Relaxed structures from a DFT study of Ni at the coincidence interface of Cu(111) with Ru(0001)

They can include metastable forms and reference structures, such as a clean host or a free molecule. Learned potentials proposed many of the starting structures, and made any amorphous part.

A periodic cell (Cu90NiRu48), relaxed in r2SCAN with the first 25 atoms held:
139
Lattice="8.8487 2.1895 0 -6.3205 6.5684 0 0 0 23.3596" pbc="T T T"
Ru 1.865 1.82 19.224
Ru -0.64 2.51 19.224
Ru 6.286 2.876 19.211
Ru 3.736 3.631 19.201
Ru 1.248 4.398 19.211
Ru -1.245 5.075 19.206
Ru 5.706 5.415 19.201
Ru -3.764 5.81 19.211
Ru 3.176 6.228 19.201
Ru -6.305 6.564 19.224
Ru 0.625 6.946 19.206
Ru -1.931 7.631 19.206
Cu 0.414 1.442 21.442
Cu 3.009 1.428 21.478
Cu 5.542 1.465 21.459
Cu 1.751 3.516 21.503
Cu -0.872 3.696 21.478
Cu 6.797 3.752 21.503
Cu 0.398 5.747 21.459
Cu -4.779 5.815 21.503
Cu -2.171 5.871 21.459
Cu 1.633 7.959 21.478
Cu 4.341 3.645 21.597
Cu -3.459 3.742 21.597
Cu 2.886 5.696 21.597
Cu 1.684 0.736 0.179
Cu -2.119 2.922 0.225
Cu 0.395 2.896 0.18
Cu 2.964 2.901 0.225
Cu 5.524 2.894 0.237
Cu 8.018 2.889 0.18
Cu -3.393 5.142 0.236
Cu -0.876 5.101 0.193
Cu 1.646 5.054 0.237
Cu -2.092 7.302 0.193
Cu 0.423 7.255 0.193
Cu 2.932 7.267 0.225
Cu 4.209 5.093 0.283
Cu -0.847 2.162 2.267
Cu 1.676 2.181 2.267
Cu 4.221 2.179 2.279
Cu 6.76 2.159 2.273
Cu -2.117 4.367 2.279
Cu 0.399 4.353 2.274
Cu 2.94 4.36 2.3
Cu 5.483 4.356 2.3
Cu 1.686 6.543 2.279
Cu -5.889 6.556 2.267
Cu -3.368 6.576 2.274
Cu -0.843 6.552 2.262
Cu 4.215 6.561 2.3
Cu 0.427 1.444 4.344
Cu 5.485 1.442 4.329
Cu 2.949 1.456 4.338
Cu -0.846 3.622 4.339
Cu 1.677 3.636 4.347
Cu 6.751 3.62 4.346
Cu -4.621 5.833 4.345
Cu -2.102 5.825 4.329
Cu 0.424 5.821 4.33
Cu 1.704 8.011 4.338
Cu -3.365 3.629 4.352
Cu 4.214 3.634 4.353
Cu 2.956 5.826 4.353
Cu 1.699 0.724 6.421
Cu -2.097 2.877 6.413
Cu 0.421 2.9 6.422
Cu 2.937 2.916 6.411
Cu 5.478 2.897 6.402
Cu 8.025 2.897 6.421
Cu -3.35 5.086 6.402
Cu -0.833 5.083 6.383
Cu 1.694 5.104 6.403
Cu 4.223 5.092 6.417
Cu -2.103 7.287 6.381
Cu 0.441 7.287 6.381
Cu 2.983 7.295 6.411
Cu 4.174 2.18 8.441
Cu -2.071 4.313 8.447
Cu -0.825 6.552 8.399
Cu 1.736 6.595 8.445
Cu -0.822 2.149 8.52
Cu 1.676 2.18 8.518
Cu 6.736 2.179 8.455
Cu 5.473 4.343 8.484
Cu 0.451 4.38 8.46
Cu 2.956 4.388 8.485
Cu -3.347 6.528 8.455
Cu 4.255 6.544 8.484
Cu -5.863 6.569 8.517
Cu 5.363 1.437 10.437
Cu -2.002 5.718 10.444
Cu 0.502 5.951 10.447
Cu 2.898 1.316 10.531
Cu -0.683 3.639 10.54
Cu 1.631 8.139 10.534
Ni 0.436 1.444 10.64
Cu -3.301 3.594 10.575
Cu 4.162 3.61 10.572
Cu 1.751 3.664 10.558
Cu 6.699 3.665 10.557
Cu -4.608 5.761 10.556
Cu 2.982 5.89 10.577
Ru 1.468 0.373 12.794
Ru 3.398 2.191 12.825
Ru 0.815 2.873 12.793
Ru 7.828 3.245 12.794
Ru -1.723 3.634 12.826
Ru 5.295 4.003 12.829
Ru 2.736 4.687 12.829
Ru 0.183 5.408 12.838
Ru -2.345 6.217 12.84
Ru 4.606 6.558 12.83
Ru 2.111 7.233 12.824
Ru -0.378 8.002 12.839
Ru 1.892 1.808 14.933
Ru -0.641 2.528 14.934
Ru 6.316 2.898 14.94
Ru 1.262 4.356 14.942
Ru -1.276 5.083 14.921
Ru -3.798 5.814 14.942
Ru 0.634 6.905 14.921
Ru -1.898 7.649 14.919
Ru 2.529 8.732 14.934
Ru 3.788 3.635 14.956
Ru 5.677 5.446 14.956
Ru 3.163 6.176 14.958
Ru 3.364 2.167 17.098
Ru 0.834 2.904 17.095
Ru 7.788 3.257 17.096
Ru -1.688 3.627 17.098
Ru 5.258 3.985 17.116
Ru 2.727 4.73 17.116
Ru 0.2 5.459 17.076
Ru -2.315 6.185 17.078
Ru 4.639 6.549 17.117
Ru -4.845 6.914 17.096
Ru 2.1 7.28 17.098
Ru -0.428 8 17.078

A periodic cell (Cu90NiRu48), relaxed in r2SCAN with the first 25 atoms held:
139
Lattice="8.8487 2.1895 0 -6.3205 6.5684 0 0 0 23.3596" pbc="T T T"
Ru 1.865 1.82 19.224
Ru -0.64 2.51 19.224
Ru 6.286 2.876 19.211
Ru 3.736 3.631 19.201
Ru 1.248 4.398 19.211
Ru -1.245 5.075 19.206
Ru 5.706 5.415 19.201
Ru -3.764 5.81 19.211
Ru 3.176 6.228 19.201
Ru -6.305 6.564 19.224
Ru 0.625 6.946 19.206
Ru -1.931 7.631 19.206
Cu 0.414 1.442 21.442
Cu 3.009 1.428 21.478
Cu 5.542 1.465 21.459
Cu 1.751 3.516 21.503
Cu -0.872 3.696 21.478
Cu 6.797 3.752 21.503
Cu 0.398 5.747 21.459
Cu -4.779 5.815 21.503
Cu -2.171 5.871 21.459
Cu 1.633 7.959 21.478
Cu 4.341 3.645 21.597
Cu -3.459 3.742 21.597
Cu 2.886 5.696 21.597
Cu 1.685 0.734 0.179
Cu -2.117 2.92 0.225
Cu 0.397 2.894 0.18
Cu 2.966 2.899 0.224
Cu 5.526 2.892 0.236
Cu 8.02 2.887 0.179
Cu -3.392 5.14 0.237
Cu -0.874 5.099 0.194
Cu 1.648 5.052 0.237
Cu -2.09 7.3 0.194
Cu 0.424 7.252 0.194
Cu 2.934 7.264 0.225
Cu 4.211 5.091 0.283
Cu -0.843 2.158 2.267
Cu 1.681 2.177 2.265
Cu 4.225 2.175 2.279
Cu 6.764 2.155 2.273
Cu 0.402 4.349 2.273
Cu -2.114 4.363 2.28
Cu 2.944 4.355 2.3
Cu 5.487 4.353 2.3
Cu -0.839 6.548 2.264
Cu 1.69 6.538 2.28
Cu -5.885 6.551 2.266
Cu -3.365 6.572 2.274
Cu 4.218 6.556 2.302
Cu 0.433 1.437 4.34
Cu 5.492 1.437 4.331
Cu 2.957 1.45 4.338
Cu -0.841 3.616 4.34
Cu 1.682 3.629 4.345
Cu 6.757 3.615 4.347
Cu -4.616 5.826 4.346
Cu -2.097 5.819 4.332
Cu 0.429 5.813 4.332
Cu 1.71 8.003 4.338
Cu -3.359 3.623 4.357
Cu 4.221 3.629 4.353
Cu 2.962 5.818 4.354
Cu 1.709 0.716 6.416
Cu -2.093 2.872 6.416
Cu 0.427 2.891 6.415
Cu 2.948 2.91 6.408
Cu 5.488 2.893 6.406
Cu 8.034 2.886 6.415
Cu -3.343 5.079 6.409
Cu -0.831 5.074 6.388
Cu 1.699 5.094 6.404
Cu 4.231 5.085 6.425
Cu -2.094 7.28 6.383
Cu 0.449 7.277 6.381
Cu 2.993 7.281 6.413
Cu 4.186 2.176 8.441
Cu -0.816 6.539 8.399
Cu 1.747 6.581 8.444
Cu -0.824 2.137 8.501
Cu 1.691 2.177 8.498
Cu 6.747 2.167 8.453
Cu -2.074 4.296 8.466
Cu 5.478 4.343 8.506
Cu 0.452 4.365 8.459
Cu 2.962 4.383 8.488
Cu -5.848 6.547 8.501
Cu -3.334 6.523 8.457
Cu 4.276 6.529 8.507
Cu 5.373 1.418 10.432
Cu -1.99 5.697 10.448
Cu 0.517 5.933 10.444
Cu 2.918 1.317 10.528
Cu -0.693 3.617 10.535
Cu 1.643 8.121 10.532
Cu 0.448 1.431 10.594
Ni -3.278 3.575 10.64
Cu 4.164 3.609 10.571
Cu 6.692 3.637 10.556
Cu 1.75 3.67 10.559
Cu -4.566 5.749 10.56
Cu 3.005 5.892 10.582
Ru 1.469 0.367 12.812
Ru 3.392 2.193 12.823
Ru 0.817 2.883 12.812
Ru 7.82 3.244 12.812
Ru -1.723 3.639 12.816
Ru 5.292 4.008 12.819
Ru 2.732 4.69 12.831
Ru 0.183 5.413 12.836
Ru -2.347 6.218 12.834
Ru 4.607 6.554 12.807
Ru 2.111 7.238 12.829
Ru -0.38 8.007 12.836
Ru 1.893 1.808 14.937
Ru -0.642 2.531 14.938
Ru 6.317 2.901 14.934
Ru 1.261 4.355 14.938
Ru -1.28 5.084 14.918
Ru -3.802 5.815 14.935
Ru 0.632 6.905 14.921
Ru -1.899 7.65 14.917
Ru 2.527 8.731 14.94
Ru 3.791 3.636 14.951
Ru 5.675 5.451 14.956
Ru 3.162 6.176 14.959
Ru 3.364 2.168 17.096
Ru 0.833 2.903 17.095
Ru 7.787 3.258 17.099
Ru -1.689 3.628 17.099
Ru 5.258 3.985 17.117
Ru 2.727 4.73 17.117
Ru 0.199 5.459 17.075
Ru -2.315 6.186 17.079
Ru 4.639 6.549 17.117
Ru -4.845 6.914 17.097
Ru 2.099 7.28 17.097
Ru -0.43 8.001 17.076

A periodic cell (Cu90NiRu48), relaxed in r2SCAN with the first 25 atoms held:
139
Lattice="8.8487 2.1895 0 -6.3205 6.5684 0 0 0 23.3596" pbc="T T T"
Ru 1.865 1.82 19.224
Ru -0.64 2.51 19.224
Ru 6.286 2.876 19.211
Ru 3.736 3.631 19.201
Ru 1.248 4.398 19.211
Ru -1.245 5.075 19.206
Ru 5.706 5.415 19.201
Ru -3.764 5.81 19.211
Ru 3.176 6.228 19.201
Ru -6.305 6.564 19.224
Ru 0.625 6.946 19.206
Ru -1.931 7.631 19.206
Cu 0.414 1.442 21.442
Cu 3.009 1.428 21.478
Cu 5.542 1.465 21.459
Cu 1.751 3.516 21.503
Cu -0.872 3.696 21.478
Cu 6.797 3.752 21.503
Cu 0.398 5.747 21.459
Cu -4.779 5.815 21.503
Cu -2.171 5.871 21.459
Cu 1.633 7.959 21.478
Cu 4.341 3.645 21.597
Cu -3.459 3.742 21.597
Cu 2.886 5.696 21.597
Cu 1.685 0.735 0.179
Cu -2.118 2.921 0.225
Cu 0.396 2.895 0.179
Cu 2.965 2.9 0.225
Cu 5.525 2.893 0.237
Cu 8.02 2.889 0.18
Cu -3.392 5.141 0.237
Cu -0.875 5.101 0.193
Cu 1.647 5.053 0.237
Cu -2.091 7.302 0.194
Cu 0.424 7.254 0.194
Cu 2.933 7.266 0.225
Cu 4.21 5.093 0.282
Cu -0.844 2.16 2.266
Cu 1.679 2.18 2.267
Cu 4.224 2.178 2.279
Cu 6.762 2.158 2.273
Cu -2.115 4.365 2.28
Cu 0.401 4.352 2.272
Cu 2.942 4.359 2.3
Cu 5.485 4.356 2.3
Cu 1.688 6.541 2.28
Cu -5.886 6.554 2.267
Cu -3.367 6.575 2.274
Cu -0.841 6.551 2.263
Cu 4.217 6.56 2.301
Cu 0.43 1.441 4.343
Cu 5.488 1.44 4.331
Cu 2.953 1.454 4.339
Cu -0.842 3.62 4.338
Cu 1.681 3.634 4.345
Cu 6.755 3.618 4.345
Cu -4.619 5.831 4.348
Cu -2.101 5.823 4.331
Cu 0.426 5.817 4.33
Cu 1.706 8.008 4.338
Cu -3.362 3.629 4.354
Cu 4.218 3.632 4.353
Cu 2.96 5.824 4.354
Cu 1.704 0.721 6.422
Cu -2.094 2.875 6.409
Cu 0.426 2.897 6.416
Cu 2.945 2.916 6.409
Cu 5.484 2.894 6.402
Cu 8.033 2.891 6.42
Cu -3.348 5.085 6.409
Cu -0.831 5.08 6.382
Cu 1.698 5.101 6.403
Cu 4.228 5.092 6.421
Cu -2.101 7.283 6.386
Cu 0.445 7.282 6.382
Cu 2.987 7.29 6.414
Cu 4.181 2.177 8.44
Cu -2.071 4.308 8.447
Cu -0.823 6.547 8.398
Cu 1.739 6.588 8.444
Cu -0.824 2.147 8.503
Cu 1.689 2.185 8.501
Cu 6.746 2.173 8.454
Cu 5.475 4.34 8.485
Cu 0.451 4.375 8.459
Cu 2.961 4.39 8.487
Cu -3.351 6.523 8.473
Cu 4.26 6.547 8.502
Cu -5.846 6.551 8.52
Cu 5.375 1.433 10.432
Cu -2.011 5.716 10.442
Cu 0.502 5.948 10.444
Cu 2.912 1.316 10.53
Cu -0.689 3.638 10.54
Cu 1.653 8.129 10.535
Cu 0.449 1.441 10.594
Cu -3.301 3.586 10.575
Cu 4.157 3.603 10.572
Cu 6.692 3.649 10.559
Cu 1.748 3.682 10.56
Ni -4.574 5.757 10.605
Cu 2.99 5.904 10.58
Ru 3.395 2.192 12.826
Ru 0.819 2.88 12.814
Ru 7.816 3.248 12.815
Ru -1.719 3.63 12.829
Ru 5.291 4.004 12.83
Ru 2.734 4.686 12.829
Ru 0.182 5.408 12.833
Ru -2.349 6.213 12.834
Ru 4.603 6.561 12.814
Ru -4.856 6.925 12.785
Ru 2.114 7.237 12.826
Ru -0.379 8.005 12.834
Ru 1.893 1.808 14.939
Ru -0.641 2.53 14.94
Ru 6.318 2.898 14.937
Ru 1.261 4.355 14.938
Ru -1.278 5.084 14.918
Ru -3.801 5.817 14.936
Ru 0.633 6.904 14.919
Ru -1.899 7.649 14.915
Ru 2.53 8.731 14.935
Ru 3.791 3.634 14.957
Ru 5.677 5.448 14.961
Ru 3.163 6.175 14.955
Ru 3.364 2.167 17.099
Ru 0.834 2.903 17.096
Ru 7.788 3.258 17.097
Ru -1.688 3.628 17.099
Ru 5.258 3.985 17.115
Ru 2.728 4.731 17.114
Ru 0.2 5.459 17.076
Ru -2.315 6.185 17.078
Ru 4.639 6.549 17.116
Ru -4.844 6.915 17.097
Ru 2.1 7.28 17.099
Ru -0.429 8 17.077

A periodic cell (Cu90NiRu48), relaxed in r2SCAN with the first 25 atoms held:
139
Lattice="8.8487 2.1895 0 -6.3205 6.5684 0 0 0 23.3596" pbc="T T T"
Ru 1.865 1.82 19.224
Ru -0.64 2.51 19.224
Ru 6.286 2.876 19.211
Ru 3.736 3.631 19.201
Ru 1.248 4.398 19.211
Ru -1.245 5.075 19.206
Ru 5.706 5.415 19.201
Ru -3.764 5.81 19.211
Ru 3.176 6.228 19.201
Ru -6.305 6.564 19.224
Ru 0.625 6.946 19.206
Ru -1.931 7.631 19.206
Cu 0.414 1.442 21.442
Cu 3.009 1.428 21.478
Cu 5.542 1.465 21.459
Cu 1.751 3.516 21.503
Cu -0.872 3.696 21.478
Cu 6.797 3.752 21.503
Cu 0.398 5.747 21.459
Cu -4.779 5.815 21.503
Cu -2.171 5.871 21.459
Cu 1.633 7.959 21.478
Cu 4.341 3.645 21.597
Cu -3.459 3.742 21.597
Cu 2.886 5.696 21.597
Cu 1.683 0.738 0.18
Cu -2.119 2.924 0.224
Cu 0.395 2.898 0.18
Cu 2.964 2.903 0.225
Cu 5.524 2.896 0.237
Cu 8.018 2.892 0.18
Cu -3.394 5.145 0.235
Cu -0.876 5.104 0.193
Cu 1.646 5.057 0.237
Cu -2.092 7.305 0.194
Cu 0.422 7.257 0.194
Cu 2.932 7.269 0.225
Cu 4.209 5.095 0.283
Cu -0.847 2.167 2.267
Cu 1.676 2.186 2.267
Cu 4.221 2.183 2.28
Cu 6.761 2.163 2.273
Cu -2.117 4.371 2.278
Cu 0.399 4.358 2.273
Cu 2.94 4.364 2.3
Cu 5.484 4.36 2.3
Cu 1.686 6.547 2.281
Cu -5.889 6.56 2.267
Cu -3.369 6.58 2.273
Cu -0.843 6.556 2.264
Cu 4.215 6.566 2.3
Cu 5.486 1.448 4.33
Cu 0.426 1.45 4.343
Cu 2.949 1.461 4.339
Cu -0.846 3.63 4.338
Cu 1.677 3.643 4.347
Cu 6.752 3.626 4.346
Cu -4.623 5.839 4.345
Cu -2.104 5.831 4.329
Cu 0.424 5.827 4.332
Cu 1.703 8.017 4.34
Cu -3.365 3.635 4.351
Cu 4.215 3.64 4.353
Cu 2.957 5.832 4.354
Cu 1.696 0.731 6.421
Cu -2.099 2.887 6.408
Cu 0.421 2.911 6.416
Cu 2.94 2.925 6.408
Cu 5.482 2.903 6.405
Cu 8.026 2.904 6.422
Cu -3.353 5.095 6.402
Cu -0.834 5.093 6.383
Cu 1.695 5.115 6.408
Cu 4.224 5.099 6.419
Cu -2.103 7.296 6.38
Cu 0.442 7.295 6.386
Cu 2.981 7.3 6.415
Cu 4.177 2.191 8.441
Cu -2.074 4.324 8.445
Cu -0.827 6.564 8.397
Cu -0.829 2.164 8.502
Cu 1.681 2.194 8.501
Cu 6.748 2.185 8.469
Cu 0.448 4.392 8.459
Cu 2.954 4.401 8.486
Cu 5.472 4.351 8.485
Cu -3.349 6.539 8.451
Cu -5.871 6.565 8.524
Cu 1.735 6.613 8.462
Cu 4.256 6.55 8.488
Cu 5.383 1.456 10.432
Cu -2.003 5.735 10.438
Cu 0.497 5.968 10.447
Cu 2.913 1.329 10.527
Cu -0.69 3.656 10.539
Cu 0.434 1.446 10.598
Cu -3.296 3.599 10.578
Cu 4.153 3.624 10.572
Cu 1.743 3.685 10.56
Cu 6.695 3.664 10.553
Cu -4.598 5.767 10.559
Cu 2.975 5.909 10.58
Ni 1.632 8.146 10.581
Ru 1.472 0.365 12.814
Ru 3.396 2.191 12.826
Ru 0.821 2.88 12.814
Ru 7.814 3.238 12.8
Ru -1.721 3.628 12.827
Ru 5.289 4.003 12.828
Ru 2.736 4.689 12.832
Ru 0.183 5.404 12.832
Ru -2.346 6.212 12.836
Ru 4.606 6.557 12.833
Ru 2.107 7.242 12.795
Ru -0.377 8.002 12.833
Ru 1.893 1.806 14.937
Ru -0.641 2.53 14.94
Ru 6.319 2.897 14.933
Ru 1.262 4.354 14.938
Ru -1.277 5.083 14.918
Ru -3.801 5.815 14.937
Ru 0.637 6.903 14.916
Ru -1.898 7.647 14.919
Ru 2.526 8.727 14.935
Ru 3.79 3.632 14.957
Ru 5.677 5.448 14.958
Ru 3.162 6.174 14.963
Ru 3.364 2.166 17.098
Ru 0.834 2.903 17.098
Ru 7.788 3.257 17.096
Ru -1.688 3.627 17.098
Ru 5.258 3.984 17.115
Ru 2.727 4.73 17.116
Ru 0.2 5.459 17.076
Ru -2.315 6.185 17.078
Ru 4.639 6.549 17.117
Ru -4.845 6.914 17.099
Ru 2.1 7.28 17.096
Ru -0.429 8 17.076

A periodic cell (Cu90NiRu48), relaxed in r2SCAN with the first 25 atoms held:
139
Lattice="8.8487 2.1895 0 -6.3205 6.5684 0 0 0 23.3596" pbc="T T T"
Ru 1.865 1.82 19.224
Ru -0.64 2.51 19.224
Ru 6.286 2.876 19.211
Ru 3.736 3.631 19.201
Ru 1.248 4.398 19.211
Ru -1.245 5.075 19.206
Ru 5.706 5.415 19.201
Ru -3.764 5.81 19.211
Ru 3.176 6.228 19.201
Ru -6.305 6.564 19.224
Ru 0.625 6.946 19.206
Ru -1.931 7.631 19.206
Cu 0.414 1.442 21.442
Cu 3.009 1.428 21.478
Cu 5.542 1.465 21.459
Cu 1.751 3.516 21.503
Cu -0.872 3.696 21.478
Cu 6.797 3.752 21.503
Cu 0.398 5.747 21.459
Cu -4.779 5.815 21.503
Cu -2.171 5.871 21.459
Cu 1.633 7.959 21.478
Cu 4.341 3.645 21.597
Cu -3.459 3.742 21.597
Cu 2.886 5.696 21.597
Cu 1.681 0.743 0.179
Cu -2.12 2.929 0.225
Cu 0.393 2.903 0.18
Cu 2.962 2.909 0.225
Cu 5.523 2.901 0.238
Cu 8.016 2.897 0.181
Cu -3.396 5.149 0.235
Cu -0.878 5.109 0.194
Cu 1.643 5.062 0.238
Cu -2.094 7.31 0.194
Cu 0.42 7.262 0.195
Cu 2.93 7.274 0.225
Cu 4.207 5.1 0.282
Cu -0.851 2.177 2.269
Cu 1.673 2.195 2.266
Cu 4.217 2.193 2.28
Cu 6.756 2.174 2.276
Cu -2.121 4.382 2.28
Cu 0.394 4.368 2.275
Cu 2.936 4.374 2.299
Cu 5.48 4.371 2.3
Cu -5.893 6.569 2.268
Cu -3.373 6.59 2.274
Cu -0.848 6.567 2.265
Cu 1.681 6.557 2.281
Cu 4.21 6.575 2.3
Cu 0.421 1.464 4.343
Cu 2.944 1.475 4.338
Cu 5.479 1.463 4.333
Cu -0.853 3.645 4.342
Cu 6.745 3.643 4.348
Cu 1.671 3.656 4.344
Cu -2.11 5.846 4.333
Cu 0.416 5.841 4.333
Cu -4.628 5.852 4.346
Cu 1.696 8.031 4.341
Cu -3.371 3.651 4.354
Cu 4.209 3.655 4.351
Cu 2.949 5.846 4.352
Cu 1.694 0.749 6.422
Cu -2.108 2.911 6.417
Cu 0.412 2.929 6.415
Cu 2.933 2.943 6.405
Cu 5.472 2.925 6.404
Cu 8.017 2.925 6.418
Cu -3.36 5.115 6.409
Cu -0.844 5.113 6.392
Cu 1.685 5.13 6.403
Cu 4.214 5.119 6.417
Cu -2.111 7.314 6.388
Cu 0.43 7.312 6.39
Cu 2.972 7.318 6.411
Cu 4.163 2.217 8.44
Cu -0.846 6.586 8.418
Cu -0.842 2.191 8.505
Cu 1.669 2.221 8.495
Cu 6.731 2.211 8.459
Cu -2.086 4.36 8.466
Cu 0.437 4.417 8.459
Cu 2.944 4.422 8.485
Cu 5.461 4.375 8.488
Cu -5.871 6.592 8.503
Cu -3.35 6.557 8.473
Cu 1.723 6.623 8.451
Cu 4.244 6.571 8.486
Cu 5.342 1.486 10.439
Cu 2.882 1.36 10.523
Cu -0.708 3.703 10.537
Ni -2.016 5.776 10.49
Cu 0.465 6 10.454
Cu 1.627 8.164 10.541
Cu 0.419 1.484 10.594
Cu -3.294 3.635 10.574
Cu 1.724 3.717 10.559
Cu 4.14 3.655 10.574
Cu 6.683 3.691 10.562
Cu -4.596 5.783 10.556
Cu 2.965 5.927 10.581
Ru 1.472 0.366 12.813
Ru 3.4 2.187 12.825
Ru 0.825 2.877 12.813
Ru 7.819 3.241 12.811
Ru -1.718 3.623 12.826
Ru 5.293 3.997 12.828
Ru 2.739 4.688 12.828
Ru 0.187 5.4 12.832
Ru -2.34 6.203 12.812
Ru 4.609 6.557 12.829
Ru 2.114 7.236 12.825
Ru -0.378 7.994 12.833
Ru 1.896 1.804 14.939
Ru -0.639 2.527 14.938
Ru 6.319 2.894 14.934
Ru 1.264 4.351 14.939
Ru -1.278 5.083 14.916
Ru -3.796 5.815 14.936
Ru 0.636 6.9 14.921
Ru -1.897 7.643 14.916
Ru 2.529 8.727 14.939
Ru 3.791 3.631 14.955
Ru 5.677 5.445 14.954
Ru 3.163 6.173 14.959
Ru 3.365 2.165 17.098
Ru 0.835 2.901 17.098
Ru 7.788 3.256 17.096
Ru -1.688 3.626 17.097
Ru 5.259 3.983 17.115
Ru 2.728 4.729 17.116
Ru 0.2 5.457 17.075
Ru -2.314 6.183 17.076
Ru 4.64 6.547 17.117
Ru -4.844 6.912 17.098
Ru 2.1 7.279 17.097
Ru -0.428 7.998 17.077

A periodic cell (Cu90NiRu48), relaxed in r2SCAN with the first 25 atoms held:
139
Lattice="8.8487 2.1895 0 -6.3205 6.5684 0 0 0 23.3596" pbc="T T T"
Ru 1.865 1.82 19.224
Ru -0.64 2.51 19.224
Ru 6.286 2.876 19.211
Ru 3.736 3.631 19.201
Ru 1.248 4.398 19.211
Ru -1.245 5.075 19.206
Ru 5.706 5.415 19.201
Ru -3.764 5.81 19.211
Ru 3.176 6.228 19.201
Ru -6.305 6.564 19.224
Ru 0.625 6.946 19.206
Ru -1.931 7.631 19.206
Cu 0.414 1.442 21.442
Cu 3.009 1.428 21.478
Cu 5.542 1.465 21.459
Cu 1.751 3.516 21.503
Cu -0.872 3.696 21.478
Cu 6.797 3.752 21.503
Cu 0.398 5.747 21.459
Cu -4.779 5.815 21.503
Cu -2.171 5.871 21.459
Cu 1.633 7.959 21.478
Cu 4.341 3.645 21.597
Cu -3.459 3.742 21.597
Cu 2.886 5.696 21.597
Cu 1.683 0.737 0.179
Cu -2.119 2.923 0.224
Cu 0.395 2.896 0.18
Cu 2.964 2.901 0.224
Cu 5.524 2.895 0.236
Cu 8.019 2.89 0.18
Cu -3.393 5.143 0.236
Cu -0.876 5.102 0.193
Cu 1.646 5.055 0.237
Cu -2.091 7.302 0.193
Cu 0.422 7.255 0.193
Cu 2.932 7.268 0.224
Cu 4.209 5.093 0.281
Cu -0.847 2.163 2.267
Cu 1.677 2.182 2.267
Cu 4.221 2.18 2.278
Cu 6.76 2.161 2.273
Cu -2.116 4.368 2.279
Cu 0.399 4.354 2.273
Cu 2.94 4.36 2.299
Cu 5.483 4.358 2.298
Cu 1.686 6.544 2.279
Cu -5.889 6.556 2.267
Cu -3.368 6.577 2.273
Cu -0.843 6.553 2.263
Cu 4.214 6.562 2.299
Cu 0.427 1.445 4.342
Cu 5.486 1.444 4.33
Cu 2.952 1.455 4.339
Cu -0.845 3.627 4.34
Cu 1.678 3.636 4.345
Cu 6.752 3.624 4.345
Cu -4.623 5.834 4.344
Cu -2.102 5.826 4.33
Cu 0.424 5.822 4.331
Cu 1.701 8.011 4.338
Cu -3.365 3.632 4.351
Cu 4.216 3.635 4.35
Cu 2.956 5.827 4.35
Cu 1.702 0.726 6.416
Cu -2.1 2.884 6.409
Cu 0.42 2.904 6.417
Cu 2.942 2.918 6.407
Cu 5.481 2.9 6.4
Cu 8.024 2.897 6.416
Cu -3.352 5.09 6.4
Cu -0.834 5.093 6.39
Cu 1.694 5.103 6.401
Cu 4.223 5.094 6.415
Cu -2.096 7.286 6.388
Cu 0.435 7.284 6.388
Cu 2.98 7.293 6.408
Cu 4.183 2.174 8.438
Cu -2.069 4.328 8.443
Ni -0.825 6.555 8.391
Cu 1.723 6.593 8.441
Cu -0.833 2.153 8.502
Cu 1.682 2.191 8.498
Cu 6.734 2.17 8.451
Cu 5.473 4.347 8.483
Cu 0.442 4.391 8.457
Cu 2.957 4.39 8.483
Cu -3.336 6.535 8.452
Cu 4.254 6.546 8.483
Cu -5.859 6.561 8.499
Cu 5.369 1.431 10.424
Cu -1.996 5.731 10.43
Cu 0.492 5.953 10.434
Cu 2.905 1.324 10.528
Cu -0.692 3.646 10.537
Cu 1.634 8.133 10.533
Cu 0.437 1.447 10.594
Cu -3.295 3.594 10.574
Cu 4.157 3.609 10.57
Cu 1.745 3.682 10.558
Cu 6.69 3.655 10.557
Cu -4.591 5.761 10.556
Cu 2.982 5.899 10.576
Ru 1.472 0.365 12.812
Ru 3.394 2.19 12.826
Ru 0.82 2.881 12.812
Ru 7.818 3.244 12.812
Ru -1.719 3.63 12.826
Ru 5.293 4.003 12.827
Ru 2.736 4.689 12.827
Ru 0.185 5.41 12.831
Ru -2.345 6.213 12.833
Ru 4.606 6.556 12.828
Ru 2.112 7.237 12.825
Ru -0.382 8.003 12.832
Ru 1.894 1.807 14.938
Ru -0.642 2.529 14.938
Ru 6.317 2.898 14.934
Ru 1.261 4.354 14.936
Ru -1.278 5.084 14.919
Ru -3.799 5.816 14.937
Ru 0.633 6.904 14.92
Ru -1.898 7.648 14.917
Ru 2.528 8.73 14.939
Ru 3.79 3.634 14.956
Ru 5.676 5.448 14.957
Ru 3.161 6.175 14.959
Ru 3.364 2.167 17.099
Ru 0.834 2.903 17.096
Ru 7.787 3.258 17.097
Ru -1.688 3.628 17.098
Ru 5.258 3.984 17.116
Ru 2.727 4.73 17.115
Ru 0.199 5.459 17.075
Ru -2.315 6.185 17.077
Ru 4.638 6.549 17.116
Ru -4.845 6.914 17.098
Ru 2.1 7.28 17.099
Ru -0.429 8 17.076
